Relaxed structures: P4/mmm NbIr(101) on Fm-3m LaTe(100)

8 cells of NbIr(101) on 5 of LaTe(100), with [10-1] along [011]; the film is strained by +0.2% and −4.7% in the plane and +2.2% along its normal. The learned potential PET-MAD placed the film on the substrate, for up to three pairs of terminations. DFT then relaxed up to 6 Å on each side of the interface, with the rest of the substrate held and the rest of the film rigid, and the same atoms of each slab alone.

The interface (48 Ir, 20 La, 48 Nb and 20 Te atoms), relaxed in r2SCAN+rVV10:
136
Lattice="4.5725 0 0 0 22.8623 0 0 0 38.4" pbc="T T F"
Te 0.015 4.565 6.866
Te 0.015 9.137 6.866
Te 0.015 13.71 6.866
Te 0.015 18.282 6.866
Te 0.015 22.855 6.866
La 2.302 2.28 7.278
La 2.302 6.853 7.278
La 2.302 11.425 7.278
La 2.302 15.998 7.278
La 2.302 20.57 7.278
La 0.008 4.566 10.199
La 0.008 9.139 10.199
La 0.008 13.711 10.199
La 0.008 18.284 10.199
La 0.008 22.856 10.199
Te 2.295 2.281 10.353
Te 2.295 6.853 10.353
Te 2.295 11.426 10.353
Te 2.295 15.998 10.353
Te 2.295 20.571 10.353
La 2.27 2.288 13.51
La 2.271 6.838 13.467
La 2.271 11.45 13.467
La 2.27 16 13.509
La 2.27 20.575 13.451
Te 4.556 -0.001 13.586
Te 4.557 4.565 13.561
Te 4.557 9.144 13.601
Te 4.557 13.723 13.56
Te 4.556 18.29 13.586
Te 2.252 6.857 16.628
Te 2.252 11.439 16.628
Te 2.252 20.579 16.587
Te 2.252 2.263 16.776
Te 2.252 16.032 16.774
La 4.533 4.573 16.967
La 4.533 13.722 16.966
La 4.538 18.311 17.058
La 4.537 22.847 17.057
La 4.54 9.149 17.15
Nb 2.254 3.437 19.529
Nb 2.253 6.295 19.476
Nb 2.253 12.007 19.476
Nb 2.254 14.865 19.529
Nb 2.255 20.582 19.462
Nb 2.256 0.619 19.58
Nb 2.256 17.684 19.581
Nb 2.254 9.151 19.665
Ir 4.548 2.008 19.901
Ir 4.545 4.869 19.885
Ir 4.543 7.724 19.896
Ir 4.543 10.578 19.897
Ir 4.545 13.433 19.885
Ir 4.548 16.294 19.901
Ir 4.545 19.154 19.877
Ir 4.545 22.01 19.877
Ir 2.267 4.87 21.845
Ir 2.267 13.432 21.845
Ir 2.271 19.162 21.844
Ir 2.271 22.003 21.844
Ir 2.269 2.015 21.866
Ir 2.268 7.706 21.885
Ir 2.268 10.597 21.885
Ir 2.269 16.287 21.866
Nb 4.567 0.575 22.202
Nb 4.565 3.435 22.206
Nb 4.564 6.291 22.207
Nb 4.565 9.151 22.21
Nb 4.564 12.012 22.207
Nb 4.565 14.867 22.206
Nb 4.567 17.727 22.202
Nb 4.569 20.583 22.199
Nb 2.959 0.578 24.415
Ir 0.672 2.006 24.415
Nb 2.959 3.435 24.415
Ir 0.672 4.864 24.415
Nb 2.959 6.293 24.415
Ir 0.672 7.722 24.415
Nb 2.959 9.151 24.415
Ir 0.672 10.58 24.415
Nb 2.959 12.009 24.415
Ir 0.672 13.438 24.415
Nb 2.959 14.867 24.415
Ir 0.672 16.295 24.415
Nb 2.959 17.724 24.415
Ir 0.672 19.153 24.415
Nb 2.959 20.582 24.415
Ir 0.672 22.011 24.415
Nb 1.342 0.578 26.758
Ir 3.628 2.006 26.758
Nb 1.342 3.435 26.758
Ir 3.628 4.864 26.758
Nb 1.342 6.293 26.758
Ir 3.628 7.722 26.758
Nb 1.342 9.151 26.758
Ir 3.628 10.58 26.758
Nb 1.342 12.009 26.758
Ir 3.628 13.438 26.758
Nb 1.342 14.867 26.758
Ir 3.628 16.295 26.758
Nb 1.342 17.724 26.758
Ir 3.628 19.153 26.758
Nb 1.342 20.582 26.758
Ir 3.628 22.011 26.758
Nb 4.33 0.572 29
Nb 4.33 3.429 29
Nb 4.33 6.287 29
Nb 4.33 9.145 29
Nb 4.33 12.003 29
Nb 4.33 14.861 29
Nb 4.33 17.718 29
Nb 4.33 20.576 29
Ir 2.065 2.002 29.292
Ir 2.065 4.86 29.292
Ir 2.065 7.718 29.292
Ir 2.065 10.576 29.292
Ir 2.065 13.434 29.292
Ir 2.065 16.291 29.292
Ir 2.065 19.149 29.292
Ir 2.065 22.007 29.292
Ir 4.336 2.002 31.293
Ir 4.336 4.859 31.293
Ir 4.336 7.717 31.293
Ir 4.336 10.575 31.293
Ir 4.336 13.433 31.293
Ir 4.336 16.291 31.293
Ir 4.336 19.148 31.293
Ir 4.336 22.006 31.293
Nb 2.049 0.573 31.54
Nb 2.049 3.43 31.54
Nb 2.049 6.288 31.54
Nb 2.049 9.146 31.54
Nb 2.049 12.004 31.54
Nb 2.049 14.862 31.54
Nb 2.049 17.719 31.54
Nb 2.049 20.577 31.54

The strained slab of P4/mmm NbIr(101) alone (48 Ir and 48 Nb atoms), relaxed in r2SCAN+rVV10:
96
Lattice="4.5725 0 0 0 22.8623 0 0 0 25.6" pbc="T T F"
Nb 2.241 0.585 6.768
Nb 2.241 3.442 6.767
Nb 2.241 6.298 6.767
Nb 2.241 9.157 6.768
Nb 2.241 12.016 6.768
Nb 2.241 14.873 6.767
Nb 2.241 17.729 6.767
Nb 2.241 20.588 6.768
Ir 4.529 2.012 7.126
Ir 4.529 4.87 7.126
Ir 4.529 7.728 7.126
Ir 4.528 10.586 7.126
Ir 4.529 13.444 7.126
Ir 4.529 16.301 7.126
Ir 4.529 19.159 7.126
Ir 4.528 22.017 7.126
Ir 2.243 2.013 9.075
Ir 2.243 4.87 9.075
Ir 2.243 7.728 9.074
Ir 2.243 10.586 9.074
Ir 2.243 13.444 9.075
Ir 2.243 16.302 9.075
Ir 2.243 19.159 9.074
Ir 2.243 22.017 9.074
Nb 4.535 0.583 9.395
Nb 4.535 3.441 9.395
Nb 4.535 6.299 9.395
Nb 4.535 9.157 9.395
Nb 4.535 12.015 9.395
Nb 4.535 14.873 9.395
Nb 4.535 17.731 9.395
Nb 4.535 20.588 9.395
Nb 2.928 0.583 11.63
Ir 0.641 2.012 11.63
Nb 2.928 3.441 11.63
Ir 0.641 4.87 11.63
Nb 2.928 6.299 11.63
Ir 0.641 7.728 11.63
Nb 2.928 9.157 11.63
Ir 0.641 10.586 11.63
Nb 2.928 12.014 11.63
Ir 0.641 13.443 11.63
Nb 2.928 14.872 11.63
Ir 0.641 16.301 11.63
Nb 2.928 17.73 11.63
Ir 0.641 19.159 11.63
Nb 2.928 20.588 11.63
Ir 0.641 22.017 11.63
Nb 1.311 0.583 13.973
Ir 3.597 2.012 13.973
Nb 1.311 3.441 13.973
Ir 3.597 4.87 13.973
Nb 1.311 6.299 13.973
Ir 3.597 7.728 13.973
Nb 1.311 9.157 13.973
Ir 3.597 10.586 13.973
Nb 1.311 12.014 13.973
Ir 3.597 13.443 13.973
Nb 1.311 14.872 13.973
Ir 3.597 16.301 13.973
Nb 1.311 17.73 13.973
Ir 3.597 19.159 13.973
Nb 1.311 20.588 13.973
Ir 3.597 22.017 13.973
Nb 4.299 0.577 16.215
Nb 4.299 3.435 16.215
Nb 4.299 6.293 16.215
Nb 4.299 9.151 16.215
Nb 4.299 12.009 16.215
Nb 4.299 14.866 16.215
Nb 4.299 17.724 16.215
Nb 4.299 20.582 16.215
Ir 2.034 2.008 16.507
Ir 2.034 4.866 16.507
Ir 2.034 7.724 16.507
Ir 2.034 10.582 16.507
Ir 2.034 13.439 16.507
Ir 2.034 16.297 16.507
Ir 2.034 19.155 16.507
Ir 2.034 22.013 16.507
Ir 4.305 2.007 18.508
Ir 4.305 4.865 18.508
Ir 4.305 7.723 18.508
Ir 4.305 10.581 18.508
Ir 4.305 13.438 18.508
Ir 4.305 16.296 18.508
Ir 4.305 19.154 18.508
Ir 4.305 22.012 18.508
Nb 2.018 0.578 18.755
Nb 2.018 3.436 18.755
Nb 2.018 6.294 18.755
Nb 2.018 9.152 18.755
Nb 2.018 12.009 18.755
Nb 2.018 14.867 18.755
Nb 2.018 17.725 18.755
Nb 2.018 20.583 18.755
